Relaxed structures: P21/m HfSe3(001) on Pnma LaAsTe(001)

5 cells of HfSe3(001) on 3 of LaAsTe(001), with [120] along [1-10]; the film is strained by +1.8% and −2.8% in the plane and +0.8% along its normal. The learned potential PET-MAD placed the film on the substrate, for up to three pairs of terminations. DFT then relaxed up to 6 Å on each side of the interface, with the rest of the substrate held and the rest of the film rigid, and the same atoms of each slab alone.

The interface (30 As, 30 Hf, 30 La, 90 Se and 30 Te atoms), relaxed in r2SCAN+rVV10:
210
Lattice="4.1834 7.8981 0 -8.3667 7.8981 0 0 0 67.2" pbc="T T F"
Te -3.135 3.256 7.665
Te 1.048 3.256 7.665
Te -3.135 11.154 7.665
La -5.221 5.448 8.253
La -1.038 5.448 8.253
La -5.221 13.346 8.253
As -5.231 8.497 8.887
As -1.048 8.497 8.887
As 3.136 8.497 8.887
As -7.319 7.234 9.8
As -3.136 7.234 9.8
As 1.047 7.234 9.8
La 1.046 2.127 10.95
La -3.137 10.025 10.95
La 1.046 10.025 10.95
Te -1.045 4.531 11.196
Te -5.228 12.429 11.196
Te -1.045 12.429 11.196
La -3.138 6.134 13.013
La 1.046 6.134 13.013
La -3.137 14.032 13.013
Te -5.229 8.627 13.066
Te -1.046 8.627 13.066
Te 3.138 8.627 13.066
As -3.138 3.251 14.228
As 1.046 3.251 14.228
As -3.138 11.149 14.228
As -1.046 4.647 15.027
As -5.229 12.545 15.027
As -1.046 12.545 15.027
La -1.046 1.764 16.242
Te -7.321 7.169 16.189
Te -3.138 7.169 16.189
Te 1.046 7.169 16.189
La -5.229 9.662 16.242
La -1.046 9.662 16.242
Te -3.138 3.22 18.246
Te 1.046 3.22 18.246
La -5.229 5.713 18.193
La -1.046 5.713 18.193
Te -3.138 11.118 18.246
La -5.229 13.611 18.193
As -5.229 8.596 19.408
As -1.046 8.596 19.408
As 3.138 8.596 19.408
As -7.321 7.2 20.207
As -3.138 7.2 20.207
As 1.046 7.2 20.207
La 1.046 2.185 21.422
Te -1.046 4.678 21.369
La -3.137 10.083 21.422
La 1.046 10.083 21.422
Te -5.229 12.576 21.369
Te -1.046 12.576 21.369
La -3.138 6.134 23.373
La 1.046 6.134 23.373
Te -5.229 8.627 23.426
Te -1.046 8.627 23.426
Te 3.138 8.627 23.426
La -3.137 14.032 23.373
As -3.138 3.251 24.588
As 1.046 3.251 24.588
As -3.138 11.149 24.588
As -1.046 4.647 25.387
As -5.229 12.545 25.387
As -1.046 12.545 25.387
Te -7.321 7.169 26.549
Te -3.138 7.169 26.549
Te 1.046 7.169 26.549
La -1.046 1.764 26.602
La -5.229 9.662 26.602
La -1.046 9.662 26.602
La -1.038 5.709 28.543
Te -3.135 3.186 28.573
Te 1.048 3.175 28.583
La -5.235 5.696 28.551
Te -3.144 11.073 28.574
La -5.234 13.613 28.578
As -5.252 8.568 29.911
As -1.04 8.597 29.888
As 3.112 8.622 29.929
As -3.12 7.126 30.587
As -7.315 7.157 30.613
As 1.048 7.221 30.623
Te -1.02 4.719 31.527
Te -5.191 12.499 31.544
Te -1.131 12.639 31.573
La 1.02 2.274 31.822
La -3.126 10.081 31.802
La 0.992 10.31 31.816
Se -0.916 8.794 34.24
Se -5.362 9.365 34.289
Se -4.244 7.075 34.422
Se 3.772 7.873 34.368
Se -1.614 2.238 34.471
Se 1.515 4.008 34.518
Se -2.966 4.642 34.52
Se 0.466 6.195 34.472
Se -2.177 11.09 34.579
Se -3.419 13.395 34.559
Hf 2.7 5.917 36.032
Hf -6.526 7.455 35.979
Hf -3.18 9.027 36.012
Hf 0.177 10.623 36.011
Hf -0.681 4.312 36.052
Se 0.602 1.935 37.038
Se -1.912 6.688 37.025
Se 1.42 8.258 37.032
Se -5.262 5.103 37.057
Se -4.452 11.406 37.05
Se -2.349 3.5 38.016
Se 1.014 5.102 38.016
Se -4.85 8.256 37.977
Se -1.507 9.831 37.982
Se -3.994 14.591 38.008
Hf -1.083 1.148 39.002
Hf -3.593 5.887 39.002
Hf -0.246 7.467 39.002
Hf -6.103 10.626 39.002
Hf -2.756 12.206 39.002
Se 0.107 3.003 40.639
Se -1.431 5.585 40.61
Se -5.75 6.163 40.639
Se 1.916 7.165 40.61
Se -2.403 7.742 40.639
Se -7.287 8.744 40.61
Se 0.944 9.322 40.639
Se -3.941 10.324 40.61
Se -0.594 11.904 40.61
Se -4.913 12.481 40.639
Se -0.889 0.951 43.924
Se -2.434 3.528 43.89
Se 0.912 5.108 43.89
Se -3.399 5.69 43.924
Se -0.052 7.269 43.924
Se -4.944 8.267 43.89
Se -1.598 9.847 43.89
Se -5.909 10.429 43.924
Se -2.562 12.008 43.924
Se -4.108 14.586 43.89
Hf -1.236 5.386 45.531
Hf 2.111 6.966 45.531
Hf -7.092 8.546 45.531
Hf -3.746 10.125 45.531
Hf -0.399 11.705 45.531
Se 0.016 3.02 46.516
Se -5.841 6.179 46.516
Se -2.494 7.759 46.516
Se 0.852 9.338 46.516
Se -5.005 12.498 46.516
Se -2.911 4.601 47.505
Se 0.436 6.181 47.505
Se 3.783 7.761 47.505
Se -5.421 9.34 47.505
Se -2.074 10.92 47.505
Hf -1.658 2.233 48.492
Hf 1.689 3.813 48.492
Hf -4.168 6.972 48.492
Hf -0.821 8.552 48.492
Hf -3.331 13.291 48.492
Se 0.505 1.931 50.1
Se -0.467 4.088 50.128
Se -5.352 5.09 50.1
Se 2.879 5.668 50.128
Se -2.005 6.67 50.1
Se -6.324 7.248 50.128
Se 1.341 8.25 50.1
Se -2.978 8.827 50.128
Se 0.369 10.407 50.128
Se -4.515 11.409 50.1
Se -1.463 2.036 53.413
Se 1.883 3.615 53.413
Se -3.009 4.613 53.379
Se 0.338 6.193 53.379
Se -3.973 6.775 53.413
Se 3.684 7.772 53.379
Se -0.627 8.354 53.413
Se -5.519 9.352 53.379
Se -2.172 10.932 53.379
Se -3.137 13.093 53.413
Hf 0.7 1.732 55.02
Hf -5.157 4.892 55.02
Hf -1.81 6.471 55.02
Hf 1.536 8.051 55.02
Hf -4.32 11.21 55.02
Se -0.555 4.105 56.011
Se 2.791 5.685 56.011
Se -6.412 7.265 56.011
Se -3.065 8.844 56.011
Se 0.281 10.424 56.011
Se -0.974 0.942 56.993
Se -3.485 5.681 56.993
Se -0.138 7.261 56.993
Se -5.995 10.42 56.993
Se -2.648 12 56.993
Hf -2.227 3.314 57.988
Hf 1.119 4.894 57.988
Hf -4.737 8.053 57.988
Hf -1.391 9.633 57.988
Hf -3.901 14.371 57.988
Se -0.056 3.026 59.594
Se -1.048 5.169 59.612
Se -5.913 6.185 59.594
Se 2.299 6.748 59.612
Se -2.566 7.765 59.594
Se -6.904 8.328 59.612
Se 0.78 9.344 59.594
Se -3.558 9.908 59.612
Se -0.211 11.487 59.612
Se -5.077 12.504 59.594

The strained slab of P21/m HfSe3(001) alone (30 Hf and 90 Se atoms), relaxed in r2SCAN+rVV10:
120
Lattice="4.1834 7.8981 0 -8.3667 7.8981 0 0 0 38.4" pbc="T T F"
Se -1.852 2.429 6.609
Se 1.495 4.008 6.609
Se -2.836 4.571 6.618
Se 0.511 6.15 6.618
Se -4.362 7.168 6.609
Se 3.858 7.73 6.619
Se -1.016 8.747 6.609
Se -5.346 9.31 6.618
Se -1.999 10.889 6.618
Se -3.525 13.486 6.609
Hf -0.668 4.286 8.236
Hf 2.678 5.866 8.236
Hf -6.525 7.445 8.236
Hf -3.179 9.025 8.236
Hf 0.168 10.604 8.236
Se 0.586 1.918 9.219
Se -5.271 5.077 9.219
Se -1.924 6.657 9.219
Se 1.423 8.236 9.219
Se -4.434 11.396 9.219
Se -2.342 3.496 10.209
Se 1.005 5.075 10.209
Se -4.852 8.235 10.209
Se -1.505 9.814 10.209
Se -4.015 14.553 10.209
Hf -1.086 1.129 11.192
Hf -3.596 5.868 11.192
Hf -0.25 7.447 11.192
Hf -6.106 10.607 11.192
Hf -2.76 12.186 11.192
Se 0.104 2.984 12.828
Se -1.434 5.566 12.8
Se -5.753 6.143 12.828
Se 1.913 7.145 12.8
Se -2.406 7.723 12.828
Se -7.291 8.725 12.8
Se 0.941 9.302 12.828
Se -3.944 10.304 12.8
Se -0.597 11.884 12.8
Se -4.916 12.462 12.828
Se -0.892 0.931 16.113
Se -2.438 3.509 16.079
Se 0.909 5.088 16.079
Se -3.402 5.67 16.113
Se -0.055 7.25 16.113
Se -4.948 8.248 16.079
Se -1.601 9.827 16.079
Se -5.912 10.409 16.113
Se -2.565 11.989 16.113
Se -4.111 14.566 16.079
Hf -1.239 5.367 17.72
Hf 2.108 6.946 17.72
Hf -7.096 8.526 17.72
Hf -3.749 10.106 17.72
Hf -0.402 11.685 17.72
Se 0.012 3 18.706
Se -5.844 6.16 18.706
Se -2.498 7.739 18.706
Se 0.849 9.319 18.706
Se -5.008 12.478 18.706
Se -2.914 4.582 19.695
Se 0.433 6.162 19.695
Se 3.78 7.741 19.695
Se -5.424 9.321 19.695
Se -2.077 10.9 19.695
Hf -1.661 2.214 20.682
Hf 1.686 3.793 20.682
Hf -4.171 6.953 20.682
Hf -0.824 8.532 20.682
Hf -3.334 13.271 20.682
Se 0.501 1.912 22.289
Se -0.471 4.069 22.318
Se -5.355 5.071 22.289
Se 2.876 5.648 22.318
Se -2.009 6.65 22.289
Se -6.327 7.228 22.318
Se 1.338 8.23 22.289
Se -2.981 8.808 22.318
Se 0.366 10.387 22.318
Se -4.519 11.389 22.289
Se -1.467 2.016 25.603
Se 1.88 3.596 25.603
Se -3.012 4.594 25.569
Se 0.335 6.173 25.569
Se -3.977 6.755 25.603
Se 3.681 7.753 25.569
Se -0.63 8.335 25.603
Se -5.522 9.332 25.569
Se -2.175 10.912 25.569
Se -3.14 13.074 25.603
Hf 0.697 1.713 27.21
Hf -5.16 4.872 27.21
Hf -1.814 6.452 27.21
Hf 1.533 8.031 27.21
Hf -4.324 11.191 27.21
Se -0.559 4.086 28.2
Se 2.788 5.665 28.2
Se -6.415 7.245 28.2
Se -3.069 8.825 28.2
Se 0.278 10.404 28.2
Se -0.978 0.923 29.183
Se -3.488 5.662 29.183
Se -0.141 7.241 29.183
Se -5.998 10.4 29.183
Se -2.651 11.98 29.183
Hf -2.23 3.294 30.178
Hf 1.116 4.874 30.178
Hf -4.741 8.033 30.178
Hf -1.394 9.613 30.178
Hf -3.904 14.352 30.178
Se -0.06 3.006 31.783
Se -1.051 5.149 31.801
Se -5.916 6.165 31.783
Se 2.296 6.729 31.801
Se -2.57 7.745 31.783
Se -6.908 8.308 31.801
Se 0.777 9.325 31.783
Se -3.561 9.888 31.801
Se -0.214 11.468 31.801
Se -5.08 12.484 31.783
